Relaxed structures from a DFT study of these cases:
- bulk wurtzite Al0.67Sc0.33N; ordered alloy with zigzag chains of the rarer cation, stress-free
- bulk bcc V; stress-free
- a shorted capacitor of wurtzite Al0.67Sc0.33N (0001) between V(001) electrodes; 8 cation planes thick, ordered alloy with zigzag chains of the rarer cation, bcc V strained to fit the film, single domain

They can include metastable forms, forms that only their symmetry keeps from distorting, and reference structures, such as a clean host or a free molecule. Many lattices were held, and may come from another functional. Learned potentials proposed many of the starting structures, and made any amorphous part.

An electrode's bulk crystal (V), relaxed in r2SCAN+rVV10 with the lattice free:
{"group": "Im-3m", "cell": {"a": 2.979}, "sites": [["V", "2a", 0, 0, 0]]}

A periodic stack of film and electrode (48 Al, 72 N, 24 Sc and 60 V atoms), relaxed in r2SCAN+rVV10 with its third lattice vector free:
204
Lattice="5.6364 0 0 -2.8182 14.7152 0 0.0468 -7.5309 29.683" pbc="T T T"
Al 2.902 8.021 0.008
Al 2.85 11.466 0.036
N 2.866 1.761 1.787
N 0.05 3.132 1.815
N 0.132 6.616 1.813
N 0.149 12.846 1.827
N 2.953 7.919 1.883
N 2.938 11.602 1.889
N 5.454 0.01 2.106
N 2.697 4.818 2.133
N -0.119 9.751 2.124
Sc 1.943 -0.076 2.237
Sc 1.992 9.749 2.277
Al 4.634 1.691 2.437
Sc -0.866 4.899 2.438
Al -0.909 8.058 2.445
Al 1.829 3.163 2.462
Al 1.891 6.509 2.457
Al -0.915 11.444 2.456
Al 1.878 13.009 2.479
N 4.567 1.786 4.314
N 1.745 3.054 4.335
N 1.79 6.629 4.345
N -1.011 7.953 4.33
N -1.011 11.559 4.335
N 1.802 12.898 4.353
N 2.029 -0.049 4.494
N 2.056 9.759 4.519
N -0.797 4.87 4.6
Sc -0.043 9.759 4.749
Sc -0.062 -0.013 4.752
Sc 2.732 4.839 4.82
Al 2.807 1.626 4.918
Al 2.847 8.075 4.914
Al 2.847 11.446 4.914
Al 0.018 13 4.921
Al -0.011 3.178 4.954
Al 0.025 6.549 4.963
N 2.901 1.737 6.805
N 0.083 3.072 6.829
N 0.093 6.649 6.838
N 2.913 7.973 6.806
N 2.908 11.548 6.803
N 0.085 12.892 6.807
N -0.149 -0.039 6.966
N 2.664 4.856 7.015
N -0.145 9.764 6.973
Sc 1.929 -0.048 7.272
Sc -0.88 4.863 7.284
Sc 1.936 9.763 7.256
Al 4.687 -1.716 7.366
Al 4.68 1.622 7.393
Al 1.864 3.175 7.403
Al 1.871 6.543 7.406
Al -0.95 8.099 7.396
Al -0.948 11.436 7.375
N 4.611 -1.818 9.26
N 4.62 1.72 9.279
N 1.801 3.078 9.285
N 1.789 6.647 9.293
N -1.03 7.998 9.289
N -1.026 11.539 9.27
N 2.019 -0.043 9.465
N -0.794 4.855 9.493
N 2.007 9.767 9.455
Al 2.83 -1.723 9.838
Sc -0.056 -0.058 9.778
Sc 2.751 4.867 9.769
Sc -0.063 9.771 9.784
Al 2.822 11.441 9.832
Al 2.84 1.63 9.851
Al 0.021 3.169 9.857
Al 0.006 6.547 9.868
Al 2.823 8.1 9.862
N 2.902 -1.82 11.725
N 2.94 1.737 11.731
N 0.12 3.054 11.741
N 2.892 8.009 11.745
N -2.745 11.54 11.714
N 0.071 6.648 11.758
N -0.119 -0.074 12.002
N 2.673 4.884 11.976
N -0.152 9.778 12.037
Sc -0.855 4.835 12.219
Al 4.667 -1.758 12.33
Sc 1.988 -0.032 12.254
Al 4.707 1.628 12.328
Al 1.897 3.171 12.328
Al 1.85 6.576 12.342
Sc 1.956 9.779 12.28
Al -0.985 11.488 12.326
Al -0.981 8.071 12.358
N 1.705 -3.086 14.206
N 4.556 -1.867 14.215
N -0.986 1.701 14.207
N 1.852 3.062 14.203
N 1.746 6.702 14.224
N -1.088 7.958 14.249
N -0.776 4.776 14.402
N 2.057 0.003 14.482
N 1.986 9.795 14.5
Sc -0.05 -0.098 14.585
Sc 2.739 4.903 14.619
Sc -0.144 9.814 14.577
Al 0.089 3.106 14.786
Al -0.029 6.5 14.801
Al -0.026 -3.237 14.901
Al 2.812 -1.705 14.881
Al 2.906 1.67 14.865
Al 2.789 8.109 14.89
N 0.239 2.902 16.669
N 2.63 4.977 16.745
N -0.011 6.459 16.665
N 0.061 -3.086 16.824
N 3.113 1.903 16.778
N 2.853 8.049 16.805
Sc -0.952 4.624 17.01
Sc 1.684 9.841 17.063
Al 1.963 -2.97 17.248
Al -0.753 1.36 17.227
Al 1.947 3.323 17.236
Al 1.758 6.568 17.216
Al -0.924 8.007 17.236
Sc 2.011 0.177 17.272
Al 4.508 -1.676 17.372
N -1.23 3.986 19.045
N 1.55 6.751 19.104
N 1.645 9.778 19.143
V 3.239 2.229 19.241
V 0.344 2.716 19.246
V 0.124 -3.35 19.251
V 0.017 -0.145 19.309
V 2.977 8.221 19.348
V 2.786 5.119 19.369
V 2.919 -3.668 19.541
V 3.13 -0.958 19.493
V 0.019 5.53 19.568
V 0.25 8.357 19.571
V 1.734 0.897 20.772
V -1.115 0.942 20.925
V 1.596 -2.03 20.974
V 4.501 -2.033 20.99
V -1.199 3.83 21.047
V 1.63 3.818 20.985
V 1.578 -4.983 21.055
V 4.489 -4.958 21.146
V -1.268 6.808 21.06
V 1.611 6.772 21.146
V 3.134 2.309 22.441
V 3.12 -0.601 22.478
V 0.336 -0.502 22.463
V 0.343 2.372 22.477
V 0.229 -3.454 22.558
V 3.023 -3.505 22.586
V 0.173 5.327 22.552
V 2.999 5.267 22.578
V -2.62 8.254 22.594
V 0.192 8.261 22.601
V -1.021 0.84 24.015
V 1.803 0.893 23.995
V 1.695 3.87 24.041
V 4.392 -5.016 24.102
V 1.586 -4.942 24.107
V 4.524 -2.071 24.076
V 1.717 -1.977 24.098
V -1.133 3.826 24.065
V -1.216 6.816 24.135
V 1.602 6.777 24.151
V 0.404 2.357 25.389
V 0.189 -6.401 25.599
V 0.228 -3.529 25.626
V 3.065 -3.504 25.61
V 0.392 -0.585 25.631
V 3.214 -0.568 25.613
V 3.196 2.386 25.559
V 3.117 5.346 25.632
V 2.966 -6.381 25.693
V 0.204 5.345 25.652
V 1.917 1.249 27.136
V -0.87 0.792 27.216
V -0.987 3.767 27.186
V 1.687 3.972 27.247
V 1.698 6.598 27.193
V 4.765 -2.499 27.335
V 1.791 -1.805 27.299
V -1.111 7.125 27.281
N 0.319 2.381 27.378
V 4.273 -5.178 27.535
V 1.412 -4.731 27.467
N 0.119 -6.498 27.595
N 2.988 -3.439 27.57
N 1.83 5.346 28.886
N 1.953 -0.988 29.055
N -0.922 0.435 29.09
N -1.021 4.026 29.098
N 2.154 2.202 29.457
Sc 0.052 2.257 29.539
N -0.84 7.045 29.462
Sc 5.589 -7.426 29.582
Al 2.765 -5.949 29.556
Al 0 -4.125 29.59
Sc 2.813 -2.894 29.614
Al 0.127 -1.039 29.585
Al 0.056 5.433 29.624
